Relaxed structures from a DFT study of these cases:
- Si on Ga's site with added H near the interface of amorphous SiO2 on amorphous InGaZnO4
- Si on Ga's site near the interface of amorphous SiO2 on amorphous InGaZnO4

They can include metastable forms and reference structures, such as a clean host or a free molecule. Learned potentials proposed many of the starting structures, and made any amorphous part.

A periodic cell (Ga19HIn20O150Si36Zn20, charge +2), relaxed in r2SCAN:
246
Lattice="11 0 0 0 11 0 0 0 26.3236" pbc="T T T"
O 6.883 4.543 -0.001
Si 9.327 10.101 0.131
O 4.72 10.269 0.139
O 7.633 9.975 0.209
O 6.728 1.895 0.436
O 9.778 0.554 0.548
O 1.551 7.461 0.522
Zn 8.848 2.158 0.6
O 4.651 3.746 0.593
Zn 0.448 5.777 0.583
Ga 6.277 0.157 0.731
O 2.131 2.513 0.737
O 2.053 10.405 0.821
In 5.403 5.801 0.906
O 9.541 6.01 1.003
O 6.631 7.481 1.162
O 10.011 9.026 1.173
Zn 3.007 3.881 1.949
In 8.626 7.575 1.875
Ga 0.904 8.737 1.868
In 1.838 1.008 2.178
O 9.082 3.224 2.203
O 1.062 4.745 2.233
O 6.03 10.82 2.506
Zn 4.565 9.41 2.612
O 4.294 5.434 2.675
O 2.681 8.47 2.829
Ga 10.698 3.632 2.909
O 10.962 7.49 3.1
O 6.016 2.874 3.202
O 0.688 10.264 3.154
O 3.467 10.949 3.319
O 0.508 2.069 3.447
Zn 7.858 2.486 3.439
O 3.159 2.56 3.426
Zn 3.647 7.012 3.722
O 8.159 8.566 3.664
Ga 5.536 4.542 3.776
Zn 7.391 10.31 3.832
O 7.004 5.652 3.925
Zn 0.807 5.928 3.891
In 4.996 1.235 3.971
Ga 2.217 9.848 4.137
O 8.53 0.849 4.245
O 5.107 8.273 4.217
O 10.341 4.544 4.563
In 10.603 0.612 4.669
Zn 6.817 7.449 4.774
In 9.96 8.185 4.784
O 2.406 6.166 4.972
Ga 2.469 2.207 5.103
O 6.172 10.949 5.29
O 1.698 0.551 5.411
O 4.744 4.614 5.447
In 8.382 4.973 5.383
O 7.269 3.197 5.66
O 2.613 9.03 5.707
O 10.447 9.863 5.806
O 4.185 1.889 5.882
O 8.582 6.993 5.884
Zn 5.017 9.383 5.893
O 0.207 7.036 6.142
O 1.794 3.543 6.264
Ga 3.107 4.936 6.258
In 7.852 1.217 6.357
O 10.026 1.829 6.362
Zn 10.782 3.625 6.371
Ga 1.933 7.521 6.513
Ga 5.612 3.522 6.705
O 6.166 7.988 6.871
In 1.923 10.477 7.244
O 9.361 4.815 7.388
O 3.172 6.41 7.43
Ga 10.008 6.642 7.51
O 4.237 10.138 7.548
Ga 4.442 0.969 7.576
O 6.054 1.857 7.615
O 8.026 10.512 7.645
O 6.426 4.96 7.733
Zn 9.942 9.87 7.669
Ga 7.52 8.742 7.82
O 3.899 3.875 7.85
Zn 5.223 6.597 7.916
O 2.704 1.223 8.216
O 1.653 8.588 8.213
O 9.201 8.116 8.316
Zn 10.266 1.643 8.389
Ga 2.296 2.993 8.399
O 8.414 2.298 8.499
O 0.266 10.974 8.483
Ga 7.87 4.112 8.622
O 0.464 3.244 8.725
O 0.386 6.132 8.777
Ga 6.75 1.539 9.38
In 2.324 6.933 9.437
O 4.466 7.578 9.496
O 5.019 0.667 9.702
Zn 4.754 4.044 9.722
Ga 10.74 4.682 9.673
O 6.902 8.894 9.702
In 4.634 9.601 9.673
O 6.552 3.363 9.957
O 8.841 4.992 10.045
Zn 0.92 9.608 9.987
H 6.805 7.966 10.076
O 3.063 3.021 10.193
O 3.613 5.526 10.578
O 2.806 10.1 10.729
O 7.608 0.745 10.799
O 6.631 6.43 10.769
In 3.137 1.114 10.94
O 10.352 10.364 10.884
In 8.383 9.845 10.957
O 1.409 7.956 11.098
O 0.576 4.937 11.301
Si 8.025 5.775 11.318
O 9.798 2.504 11.414
Ga 4.876 6.693 11.385
Zn 2.417 4.25 11.527
In 7.784 2.608 11.847
O 9.025 6.967 11.781
Ga 10.638 0.91 11.905
O 1.319 1.624 11.991
O 4.77 8.483 12.031
O 5.784 2.522 12.422
In 0.239 6.833 12.418
O 7.676 4.671 12.468
Zn 10.677 3.786 12.626
In 2.728 8.93 12.747
O 7.627 9.42 12.817
O 3.66 1.055 13.001
O 4.634 5.677 13.092
O 9.903 0.022 13.421
O 2.506 4.145 13.449
O 2.26 6.839 13.394
Si 5.142 1.477 13.542
Zn 8.545 7.835 13.55
Ga 5.782 9.153 13.521
O 5.994 0.09 13.637
O 10.432 8.371 13.637
O 10.357 5.419 13.687
O 1.37 10.167 13.727
In 5.955 4.14 13.947
Si 3.174 5.591 13.915
Zn 7.931 0.145 13.958
In 1.986 1.999 14.018
O 8.245 2.1 14.016
O 10.9 2.604 14.125
Si 10.845 9.857 14.135
O 6.664 7.712 14.386
O 4.105 9.198 14.498
O 5.059 2.449 14.804
Si 9.516 2.523 14.981
Si 9.828 5.425 15.216
O 8.701 6.619 15.358
O 9.156 3.998 15.55
O 6.45 5.238 15.515
O 3.484 5.599 15.494
Si 7.048 6.693 15.611
O 10.379 9.973 15.696
O 2.131 1.999 15.989
Si 4.087 9.665 16.079
O 9.769 1.508 16.203
O 0.081 5.7 16.166
O 5.414 10.573 16.247
O 7.917 10.77 16.379
O 2.773 10.494 16.487
Si 9.534 10.974 16.648
Si 3.626 5.085 17.041
O 6.696 7.356 17.03
O 4.428 3.706 17.074
O 4.273 8.428 17.082
Si 6.537 0.163 17.227
Si 2.492 0.969 17.153
O 6.336 1.757 17.396
O 2.126 4.938 17.643
Si 0.612 5.506 17.672
Si 5.309 7.47 17.878
O 3.811 1.38 18.019
Si 4.986 2.494 17.962
O 4.502 6.083 17.971
O 1.27 0.878 18.203
O 9.914 10.736 18.182
O 0.59 6.992 18.312
O 10.617 4.53 18.498
O 6.527 10.482 18.692
Si 10.923 0.687 19.05
O 10.088 2.055 19.27
O 5.79 8.049 19.317
O 5.381 3.065 19.432
O 2.628 8.084 19.618
Si 10.358 3.559 19.768
Si 1.179 7.369 19.756
Si 5.909 9.579 19.888
O 4.378 9.945 20.29
O 3.141 3.995 20.413
O 0.276 0.019 20.465
O 0.196 8.386 20.536
O 1.358 6.006 20.593
O 0.674 3.486 20.692
Si 4.719 3.84 20.673
O 9.131 4.104 20.701
O 5.279 5.353 20.875
Si 3.363 8.827 20.864
Si 1.798 4.545 21.096
O 6.749 9.761 21.248
Si 0.638 9.725 21.348
O 2.218 9.603 21.703
O 4.085 7.669 21.759
O 4.959 3.011 22.04
Si 5.038 6.402 22.083
Si 8.835 3.966 22.286
O 6.505 6.956 22.439
O 7.539 3.052 22.552
O 1.959 4.666 22.694
O 10.864 9.824 22.743
Si 6.773 10.367 22.771
O 6.088 0.83 22.853
O 8.926 8.049 22.886
Si 6.112 2.427 23
O 10.168 3.411 23.012
O 8.571 5.411 23.049
O 8.352 10.615 23.088
Si 7.879 6.886 23.239
O 4.397 5.562 23.349
Si 9.46 9.497 23.422
Si 2.946 5.038 23.898
O 6.103 9.388 23.854
O 5.774 2.857 24.535
Si 10.578 3.415 24.579
O 2.365 6.321 24.724
O 0.745 2.325 24.822
O 2.986 3.684 24.813
O 7.591 6.923 24.852
O 9.714 9.487 25.012
O 2.825 9.071 25.088
O 2.998 0.908 25.171
O 10.913 4.902 25.191
O 9.139 3.146 25.329
Si 2.249 2.36 25.436
In 8.714 5.25 25.621
In 6.196 8.445 25.63
Si 2.748 7.552 25.703
Si 3.13 10.451 25.919
Si 5.951 3.204 26.099
O 4.306 7.276 26.187

A periodic cell (Ga19HIn20O150Si36Zn20, charge +3, net moment 1 μB), relaxed in r2SCAN:
246
Lattice="11 0 0 0 11 0 0 0 26.3236" pbc="T T T"
O 6.893 4.535 0.01
Si 9.307 10.103 0.133
O 7.612 9.976 0.217
O 4.633 10.269 0.316
O 6.701 1.894 0.407
Zn 0.474 5.762 0.549
O 1.549 7.459 0.532
O 9.751 0.552 0.571
Zn 8.816 2.16 0.614
O 4.643 3.771 0.586
Ga 6.266 0.166 0.736
O 2.117 2.534 0.737
O 1.953 10.411 0.814
In 5.428 5.804 0.901
O 9.575 5.96 1.03
O 6.717 7.44 1.188
O 9.996 9.028 1.184
Ga 0.874 8.79 1.839
Zn 3.015 3.893 1.937
In 8.711 7.529 1.955
In 1.794 1.046 2.171
O 9.061 3.175 2.244
O 1.049 4.761 2.251
Zn 4.475 9.493 2.431
O 6.062 10.868 2.524
O 4.319 5.473 2.681
O 2.57 8.507 2.814
Ga 10.652 3.679 2.926
O 10.858 7.521 3.148
O 0.667 10.332 3.148
O 6.031 2.909 3.19
O 3.44 10.989 3.269
O 3.194 2.603 3.434
O 0.529 2.15 3.517
Zn 7.869 2.506 3.554
Zn 3.569 7.054 3.647
Ga 5.525 4.553 3.782
O 8.141 8.493 3.785
Zn 7.377 10.277 3.834
In 5.006 1.248 3.93
Zn 0.766 5.955 3.866
O 7.003 5.685 4.057
O 4.992 8.382 4.07
Ga 2.206 9.886 4.135
O 8.547 0.788 4.278
In 10.626 0.605 4.633
O 10.229 4.603 4.579
Zn 6.596 7.491 4.612
O 2.374 6.188 4.945
In 9.95 8.179 4.902
Ga 2.5 2.224 5.096
O 6.156 10.947 5.294
O 1.761 0.561 5.401
O 4.745 4.641 5.453
O 7.281 3.123 5.616
In 8.246 5.036 5.588
O 2.652 9.021 5.685
O 10.699 9.833 5.799
O 4.248 1.936 5.887
Zn 4.965 9.388 5.851
Zn 10.761 3.547 6.229
Ga 3.086 4.949 6.209
O 0.202 7.001 6.231
O 1.8 3.541 6.274
O 8.648 7.177 6.311
In 7.822 1.133 6.357
O 10.042 1.723 6.401
Ga 1.935 7.534 6.517
Ga 5.59 3.45 6.66
O 6.067 7.869 6.704
In 1.968 10.463 7.229
O 9.418 4.683 7.344
O 3.143 6.375 7.423
O 8.14 10.108 7.375
O 4.245 10.139 7.537
Zn 9.981 10.2 7.529
Ga 4.467 0.964 7.587
O 6.109 1.799 7.635
O 6.57 4.904 7.592
Ga 10.06 6.478 7.609
Ga 7.618 8.341 7.59
Zn 5.184 6.532 7.85
O 3.972 3.876 7.859
O 2.727 1.236 8.18
O 1.667 8.577 8.206
Ga 2.353 3.001 8.395
Zn 10.328 1.693 8.452
O 8.431 2.183 8.51
O 0.34 10.994 8.503
Ga 7.913 4.005 8.613
O 0.533 3.212 8.792
O 0.412 6.101 8.866
O 8.665 7.247 8.856
O 4.518 7.571 9.44
Ga 6.712 1.542 9.461
In 2.384 6.957 9.451
O 6.876 9.056 9.595
In 4.661 9.61 9.646
O 4.996 0.698 9.702
Zn 4.778 4.029 9.752
Ga 10.838 4.606 9.768
O 6.592 3.389 9.957
O 8.936 4.949 9.997
H 6.68 8.175 9.988
Zn 0.934 9.636 10.025
O 3.089 3.028 10.2
Si 8.342 6.48 10.337
O 3.695 5.534 10.583
O 6.749 6.465 10.637
O 2.837 10.104 10.714
O 10.331 10.441 10.829
O 7.604 0.786 10.865
In 3.132 1.12 10.963
In 8.37 9.875 10.99
O 1.449 7.975 11.087
O 9.774 2.574 11.422
O 0.646 4.948 11.376
Ga 4.99 6.681 11.373
O 9.178 7.248 11.479
Zn 2.494 4.263 11.555
Ga 10.612 0.959 11.907
In 7.751 2.674 11.916
O 1.309 1.643 11.992
O 4.817 8.461 12.001
O 5.719 2.49 12.397
In 0.283 6.87 12.423
Zn 10.649 3.841 12.661
In 2.771 8.943 12.745
O 7.547 4.644 12.806
O 7.634 9.382 12.828
O 3.631 0.995 13.02
O 4.672 5.678 13.089
O 9.884 0.015 13.389
O 2.281 6.852 13.388
Zn 8.516 7.718 13.441
Si 5.126 1.436 13.518
O 2.547 4.155 13.469
Ga 5.807 9.12 13.521
O 5.999 0.063 13.618
O 10.214 5.502 13.636
O 10.38 8.349 13.626
O 1.341 10.121 13.682
Si 3.208 5.614 13.909
Zn 7.925 0.126 13.993
In 1.98 2.012 14.025
O 8.242 2.085 14.038
O 10.889 2.627 14.118
In 5.867 4.11 14.136
Si 10.816 9.837 14.108
O 6.667 7.629 14.321
O 4.128 9.174 14.491
O 5.028 2.365 14.818
Si 9.515 2.53 14.993
Si 9.796 5.455 15.216
O 8.689 6.644 15.418
O 9.141 4.014 15.528
O 3.532 5.622 15.483
Si 7.037 6.714 15.636
O 6.438 5.255 15.652
O 10.367 9.98 15.67
O 2.098 2.047 15.995
O 0.097 5.683 16.117
Si 4.084 9.675 16.07
O 9.784 1.514 16.206
O 5.431 10.549 16.251
O 2.779 10.546 16.407
O 7.92 10.783 16.381
Si 9.54 10.975 16.646
O 4.439 3.719 17.049
Si 3.647 5.108 17.037
O 6.65 7.483 16.991
Si 2.488 0.992 17.132
O 4.203 8.454 17.104
Si 6.537 0.164 17.239
O 6.331 1.762 17.385
O 2.14 4.964 17.614
Si 0.617 5.511 17.64
Si 5.281 7.518 17.875
O 3.808 1.395 17.996
Si 4.985 2.506 17.951
O 4.522 6.103 17.967
O 1.28 0.854 18.189
O 9.924 10.728 18.175
O 0.577 6.995 18.285
O 10.633 4.525 18.468
O 6.517 10.508 18.716
Si 10.934 0.682 19.041
O 10.108 2.056 19.245
O 5.772 8.075 19.319
O 5.368 3.084 19.417
O 2.607 8.082 19.613
Si 10.375 3.559 19.746
Si 1.15 7.378 19.737
Si 5.885 9.6 19.905
O 4.346 9.954 20.29
O 3.146 4.057 20.41
O 0.282 0.03 20.463
O 0.168 8.402 20.511
O 1.312 6.019 20.586
O 0.686 3.491 20.679
Si 4.721 3.863 20.665
O 9.141 4.091 20.68
O 5.314 5.362 20.882
Si 3.342 8.822 20.86
Si 1.788 4.572 21.091
Si 0.621 9.727 21.341
O 6.7 9.762 21.286
O 4.078 7.666 21.75
O 2.195 9.582 21.712
O 4.947 3.014 22.023
Si 5.041 6.41 22.082
Si 8.834 3.952 22.26
O 7.533 3.046 22.53
O 6.495 6.982 22.471
O 1.948 4.696 22.693
O 10.84 9.838 22.735
Si 6.738 10.373 22.806
O 6.064 0.84 22.88
O 8.925 8.048 22.887
Si 6.101 2.439 22.987
O 10.156 3.39 23.007
O 8.573 5.402 23.013
O 8.321 10.607 23.115
Si 7.891 6.87 23.224
O 4.397 5.563 23.345
Si 9.445 9.499 23.423
Si 2.952 5.034 23.893
O 6.062 9.426 23.925
O 5.764 2.899 24.517
Si 10.572 3.398 24.57
O 0.74 2.308 24.822
O 2.984 3.667 24.795
O 2.398 6.299 24.77
O 7.624 6.897 24.847
O 9.7 9.485 25.02
O 2.83 9.068 25.116
O 3 0.901 25.206
O 10.916 4.89 25.174
O 9.142 3.138 25.342
Si 2.242 2.358 25.432
In 8.729 5.239 25.634
In 6.277 8.402 25.644
Si 2.765 7.547 25.729
Si 3.084 10.447 25.955
Si 5.939 3.216 26.083
O 4.329 7.306 26.237

A periodic cell (Ga19HIn20O150Si36Zn20, charge +4), relaxed in r2SCAN:
246
Lattice="11 0 0 0 11 0 0 0 26.3236" pbc="T T T"
O 6.897 4.533 0.02
Si 9.292 10.091 0.118
O 7.603 9.973 0.183
O 4.634 10.248 0.296
O 6.699 1.89 0.398
O 1.531 7.456 0.529
O 9.726 0.545 0.572
Zn 8.8 2.154 0.633
O 4.641 3.774 0.585
Zn 0.474 5.758 0.551
Ga 6.255 0.161 0.718
O 2.124 2.525 0.725
O 1.951 10.403 0.805
In 5.424 5.799 0.925
O 9.571 5.946 1.024
O 6.714 7.435 1.197
O 9.98 9.023 1.171
Ga 0.871 8.786 1.837
Zn 3.004 3.886 1.937
In 8.71 7.515 1.966
In 1.801 1.041 2.168
O 9.026 3.189 2.236
O 1.037 4.756 2.24
Zn 4.475 9.468 2.426
O 6.058 10.852 2.502
O 4.294 5.46 2.686
O 2.564 8.488 2.809
Ga 10.636 3.681 2.915
O 10.842 7.509 3.143
O 0.659 10.313 3.132
O 6.002 2.905 3.174
O 3.442 10.964 3.254
O 3.152 2.572 3.416
O 0.474 2.125 3.453
Zn 7.843 2.527 3.567
Zn 3.551 7.04 3.663
Ga 5.505 4.545 3.789
O 8.139 8.488 3.782
Zn 7.376 10.268 3.809
In 4.996 1.23 3.909
Zn 0.762 5.946 3.864
O 6.986 5.674 4.044
O 4.984 8.364 4.065
Ga 2.199 9.874 4.123
O 8.536 0.791 4.245
In 10.617 0.593 4.608
O 10.215 4.605 4.559
Zn 6.595 7.48 4.609
In 9.948 8.166 4.909
O 2.355 6.181 4.96
Ga 2.502 2.214 5.107
O 6.155 10.927 5.263
O 1.746 0.55 5.363
O 4.72 4.629 5.456
O 7.282 3.12 5.58
In 8.227 5.043 5.592
O 2.625 9.007 5.677
Zn 4.96 9.373 5.833
O 10.689 9.833 5.795
O 4.247 1.927 5.857
O 1.774 3.533 6.246
Zn 10.751 3.543 6.203
Ga 3.062 4.928 6.229
In 7.824 1.124 6.322
O 0.194 7.014 6.267
O 8.632 7.161 6.288
O 10.042 1.712 6.38
Ga 1.936 7.523 6.531
Ga 5.577 3.437 6.649
O 6.049 7.849 6.699
In 1.932 10.451 7.202
O 9.419 4.671 7.335
O 3.136 6.36 7.436
O 8.126 10.098 7.354
O 4.231 10.12 7.5
Zn 9.963 10.193 7.523
Ga 4.446 0.948 7.562
O 6.106 1.77 7.567
O 6.57 4.89 7.561
Ga 10.06 6.458 7.627
Ga 7.605 8.329 7.57
O 3.949 3.848 7.87
Zn 5.171 6.518 7.854
O 2.696 1.223 8.094
O 1.69 8.586 8.233
Zn 10.326 1.697 8.432
O 8.425 2.174 8.469
Ga 2.346 2.958 8.45
O 0.314 10.98 8.513
Ga 7.902 3.992 8.594
O 0.529 3.2 8.83
O 8.664 7.24 8.827
O 0.409 6.079 8.902
Ga 6.71 1.487 9.366
In 2.371 6.941 9.467
O 4.496 7.555 9.463
O 4.982 0.683 9.615
O 6.864 9.026 9.56
In 4.641 9.6 9.601
Zn 4.742 4.009 9.786
Ga 10.818 4.589 9.806
O 6.559 3.336 9.889
H 6.649 8.146 9.949
O 8.915 4.951 9.978
Zn 0.996 9.673 10.061
O 3.077 2.988 10.235
Si 8.31 6.478 10.307
O 3.64 5.511 10.623
O 6.715 6.449 10.57
O 7.616 0.687 10.748
O 2.903 10.144 10.79
In 8.43 9.786 10.922
O 10.381 10.449 10.865
In 3.331 1.148 11.148
O 1.464 7.986 11.109
O 9.705 2.54 11.383
Ga 4.985 6.66 11.367
O 9.117 7.313 11.43
Zn 2.345 4.218 11.548
O 0.485 4.905 11.486
In 7.606 2.564 11.794
Ga 10.652 1.018 11.894
O 1.367 1.64 12.004
O 4.866 8.438 12.04
O 5.545 2.165 12.118
In 0.37 6.851 12.491
Zn 10 4.028 12.656
O 7.815 4.391 12.724
In 2.825 8.937 12.757
O 7.668 9.431 12.81
O 4.798 5.667 13.09
O 3.592 0.992 13.278
O 9.947 0.043 13.388
O 2.629 4.156 13.447
O 2.383 6.823 13.354
Zn 8.558 7.717 13.395
Si 5.145 1.444 13.533
Ga 5.841 9.108 13.55
O 10.382 8.361 13.592
O 6.014 0.053 13.706
O 10.1 5.667 13.721
O 1.374 10.058 13.716
Zn 7.974 0.111 13.879
Si 3.324 5.587 13.889
In 1.881 2.17 14.012
O 10.789 2.771 14.025
O 8.222 2.012 14.058
In 6.254 4.265 14.104
Si 10.841 9.832 14.109
O 6.823 7.672 14.355
O 4.175 9.149 14.536
O 5.327 2.545 14.672
Si 9.487 2.538 14.984
Si 9.773 5.472 15.319
O 9.075 4.018 15.537
O 3.566 5.644 15.474
O 6.433 5.387 15.728
O 8.743 6.674 15.698
Si 7.104 6.816 15.747
O 10.349 9.965 15.657
O 2.137 2.134 15.986
O 0.147 5.582 16.125
Si 4.084 9.71 16.092
O 9.842 1.511 16.168
O 5.43 10.576 16.297
O 2.785 10.617 16.378
O 7.937 10.793 16.442
Si 9.554 10.98 16.64
O 4.508 3.738 17.023
Si 3.7 5.119 17.014
O 6.602 7.652 17.016
Si 2.509 1.056 17.116
O 4.135 8.519 17.17
Si 6.555 0.177 17.273
O 6.36 1.778 17.406
O 2.203 4.939 17.616
Si 0.68 5.477 17.649
Si 5.236 7.579 17.907
O 3.824 1.444 17.985
Si 5.022 2.54 17.957
O 4.545 6.132 17.955
O 1.286 0.95 18.158
O 9.978 10.741 18.161
O 0.635 6.975 18.265
O 10.683 4.516 18.492
O 6.5 10.534 18.758
Si 10.956 0.712 19.029
O 10.104 2.063 19.268
O 5.379 3.114 19.427
O 5.728 8.1 19.363
O 2.629 8.069 19.648
Si 1.163 7.373 19.731
Si 10.388 3.566 19.771
Si 5.863 9.626 19.939
O 4.329 9.978 20.347
O 0.362 0.046 20.427
O 3.143 4.076 20.409
O 0.172 8.417 20.471
O 1.293 6.021 20.599
O 0.689 3.485 20.716
Si 4.716 3.882 20.672
O 9.148 4.11 20.69
O 5.308 5.379 20.898
Si 3.341 8.82 20.904
Si 1.789 4.578 21.105
Si 0.623 9.732 21.319
O 6.691 9.773 21.314
O 2.177 9.561 21.747
O 4.078 7.675 21.8
O 4.933 3.025 22.026
Si 5.044 6.417 22.108
Si 8.825 3.957 22.266
O 7.521 3.052 22.521
O 6.5 6.992 22.482
O 1.959 4.707 22.704
O 10.797 9.881 22.681
Si 6.712 10.386 22.83
O 6.043 0.852 22.899
O 8.93 8.052 22.886
Si 6.088 2.453 22.988
O 10.136 3.374 23.015
O 8.57 5.4 23.041
Si 7.895 6.878 23.235
O 8.293 10.611 23.154
O 4.412 5.565 23.371
Si 9.436 9.508 23.415
Si 2.966 5.023 23.906
O 6.034 9.43 23.938
O 5.768 2.92 24.517
Si 10.579 3.381 24.567
O 0.75 2.3 24.81
O 2.998 3.645 24.786
O 2.397 6.271 24.797
O 7.629 6.916 24.857
O 9.726 9.502 25.006
O 2.824 9.049 25.111
O 3.003 0.884 25.193
O 10.904 4.884 25.166
Si 2.254 2.341 25.424
O 9.166 3.13 25.375
In 8.716 5.24 25.624
Si 2.759 7.536 25.738
In 6.248 8.393 25.658
Si 3.08 10.431 25.946
Si 5.937 3.22 26.085
O 4.321 7.299 26.253

A periodic cell (Ga19HIn20O150Si36Zn20, charge +2), relaxed in r2SCAN:
246
Lattice="11 0 0 0 11 0 0 0 26.3236" pbc="T T T"
Si 9.328 10.122 0.115
O 7.633 10.004 0.195
O 4.699 10.286 0.18
O 6.73 1.924 0.43
O 9.783 0.577 0.522
O 1.566 7.477 0.522
Zn 8.849 2.178 0.617
O 4.65 3.781 0.593
Zn 0.464 5.795 0.572
Ga 6.278 0.186 0.712
O 2.133 2.53 0.736
O 2.02 10.416 0.807
In 5.426 5.829 0.909
O 9.561 6.024 1.009
O 6.68 7.49 1.16
O 10.021 9.054 1.16
Zn 3.02 3.917 1.935
In 8.671 7.591 1.906
Ga 0.912 8.78 1.854
In 1.825 1.031 2.165
O 9.107 3.236 2.217
O 1.079 4.777 2.229
O 6.042 10.882 2.49
Zn 4.557 9.476 2.56
O 4.306 5.486 2.67
O 2.658 8.521 2.822
Ga 10.718 3.667 2.92
O 10.947 7.531 3.094
O 6.029 2.952 3.184
O 0.688 10.316 3.154
O 3.462 0.004 3.286
O 3.196 2.622 3.421
O 0.557 2.122 3.481
Zn 7.867 2.541 3.469
Zn 3.652 7.072 3.696
O 8.194 8.623 3.68
Ga 5.554 4.615 3.774
Zn 7.395 10.363 3.814
In 4.996 1.304 3.929
O 7.026 5.722 3.929
Zn 0.814 5.974 3.878
O 5.108 8.342 4.147
Ga 2.225 9.898 4.136
O 8.568 0.878 4.232
O 10.356 4.591 4.562
In 10.633 0.647 4.681
Zn 6.833 7.528 4.749
In 9.995 8.241 4.805
O 2.418 6.215 4.952
Ga 2.475 2.266 5.079
O 6.154 0.029 5.237
O 1.758 0.596 5.405
In 8.396 5.022 5.39
O 4.777 4.733 5.463
O 7.297 3.228 5.596
O 2.649 9.069 5.701
Zn 5.021 9.466 5.831
O 10.617 9.884 5.825
O 4.218 2.009 5.88
O 8.65 7.018 5.896
O 1.804 3.591 6.248
Ga 3.098 4.972 6.231
O 0.238 7.081 6.169
In 7.877 1.269 6.325
O 10.062 1.873 6.359
Zn 10.794 3.677 6.378
Ga 1.958 7.568 6.513
Ga 5.612 3.519 6.649
O 6.222 8.057 6.719
In 1.94 10.515 7.237
O 9.384 4.851 7.408
O 3.179 6.434 7.421
Ga 9.992 6.704 7.508
O 4.253 10.223 7.504
O 8.111 10.532 7.455
Ga 4.444 1.056 7.58
O 6.095 1.888 7.581
O 6.475 4.956 7.648
Zn 5.281 6.56 7.57
Zn 9.964 9.891 7.658
Ga 7.475 8.829 7.841
O 3.911 3.927 7.861
O 2.695 1.286 8.215
O 1.753 8.614 8.248
O 9.175 8.17 8.329
Zn 10.288 1.666 8.379
Ga 2.303 3.057 8.413
O 8.433 2.324 8.495
O 0.295 10.991 8.498
Ga 7.882 4.133 8.609
O 0.468 3.293 8.711
O 0.385 6.195 8.798
O 4.679 7.607 9.205
Ga 6.756 1.581 9.368
In 2.348 6.942 9.449
O 6.794 9.15 9.551
In 4.731 9.695 9.588
O 4.985 0.805 9.652
Zn 4.763 4.117 9.722
Ga 10.72 4.728 9.652
H 5.465 7.389 9.747
O 6.552 3.403 9.943
Zn 0.918 9.61 9.985
O 8.819 5.006 10.05
O 3.062 3.099 10.213
O 3.654 5.657 10.65
O 2.911 10.074 10.69
O 7.595 0.762 10.79
In 8.273 9.777 10.845
O 10.274 10.296 10.838
In 3.118 1.132 10.878
O 6.521 6.277 10.884
O 1.428 7.974 11.114
O 0.563 4.948 11.29
Si 7.993 5.743 11.349
O 9.79 2.493 11.394
Zn 2.415 4.309 11.547
Ga 10.576 0.858 11.818
In 7.772 2.613 11.82
Ga 4.922 6.497 11.789
O 8.991 6.947 11.785
O 1.281 1.523 11.921
O 4.756 8.336 12.063
In 0.233 6.825 12.409
O 5.789 2.521 12.469
O 7.741 4.631 12.525
Zn 10.663 3.775 12.61
In 2.736 8.902 12.732
O 7.612 9.392 12.78
O 3.638 1.053 12.949
O 4.625 5.465 13.293
O 9.9 0.013 13.391
O 2.291 6.758 13.37
Si 5.115 1.431 13.526
O 2.413 4.076 13.467
Zn 8.544 7.828 13.53
Ga 5.784 9.114 13.505
O 5.965 0.042 13.579
O 10.435 8.358 13.63
O 10.382 5.411 13.694
O 1.371 10.155 13.718
Zn 7.919 0.129 13.84
In 1.913 1.879 13.965
O 8.198 2.085 14.025
Si 3.097 5.48 14.001
O 10.865 2.572 14.096
In 6.078 3.972 14.115
Si 10.836 9.852 14.116
O 6.654 7.644 14.353
O 4.103 9.173 14.485
O 5.057 2.319 14.851
Si 9.495 2.498 14.967
Si 9.833 5.405 15.213
O 8.705 6.601 15.361
O 9.135 3.982 15.52
O 6.453 5.215 15.593
O 3.348 5.565 15.577
Si 7.054 6.674 15.618
O 10.364 9.971 15.674
O 2.126 1.957 15.934
Si 4.078 9.639 16.069
O 9.748 1.495 16.197
O 0.082 5.645 16.181
O 5.407 10.54 16.242
O 7.904 10.745 16.4
O 2.759 10.463 16.47
Si 9.516 10.957 16.641
O 6.679 7.368 17.017
Si 2.477 0.946 17.117
O 4.402 3.688 17.086
Si 3.58 5.057 17.108
O 4.249 8.397 17.071
Si 6.522 0.143 17.227
O 6.317 1.739 17.398
O 2.095 4.904 17.746
Si 0.58 5.477 17.702
Si 5.293 7.456 17.874
O 3.788 1.353 17.997
Si 4.963 2.466 17.965
O 4.492 6.065 17.991
O 1.251 0.88 18.163
O 9.915 10.715 18.171
O 0.544 6.973 18.319
O 10.567 4.511 18.512
O 6.497 10.477 18.699
Si 10.922 0.671 19.032
O 10.079 2.03 19.276
O 5.774 8.039 19.312
O 5.344 3.032 19.439
O 2.592 8.064 19.613
Si 10.338 3.533 19.781
Si 1.139 7.358 19.759
Si 5.88 9.569 19.888
O 4.344 9.925 20.279
O 0.305 0.008 20.441
O 3.129 4.016 20.429
O 0.162 8.383 20.536
O 1.311 6 20.607
O 0.662 3.475 20.696
Si 4.705 3.829 20.679
O 9.107 4.07 20.71
O 5.298 5.331 20.873
Si 3.339 8.8 20.856
Si 1.774 4.546 21.106
Si 0.627 9.718 21.342
O 6.71 9.755 21.255
O 4.074 7.641 21.738
O 2.2 9.566 21.712
O 4.938 3 22.046
Si 5.039 6.387 22.072
Si 8.819 3.955 22.296
O 6.498 6.958 22.436
O 7.521 3.047 22.572
O 1.94 4.673 22.704
O 10.842 9.848 22.728
Si 6.746 10.365 22.776
O 6.064 0.828 22.867
O 8.92 8.052 22.87
Si 6.091 2.424 23.01
O 10.155 3.404 23.02
O 8.566 5.411 23.037
O 8.327 10.613 23.081
Si 7.878 6.885 23.227
O 4.394 5.55 23.337
Si 9.444 9.503 23.409
Si 2.945 5.041 23.896
O 6.08 9.391 23.866
O 5.749 2.864 24.54
Si 10.576 3.426 24.584
O 2.385 6.327 24.732
O 0.741 2.333 24.826
O 2.985 3.687 24.81
O 7.602 6.929 24.842
O 9.703 9.492 25
O 2.833 9.081 25.086
O 2.995 0.915 25.173
O 10.919 4.917 25.183
O 9.141 3.168 25.345
Si 2.246 2.368 25.434
In 8.724 5.271 25.63
In 6.229 8.449 25.636
Si 2.765 7.563 25.706
Si 3.12 10.46 25.922
Si 5.946 3.229 26.097
O 4.325 7.3 26.193
O 6.883 4.564 26.308
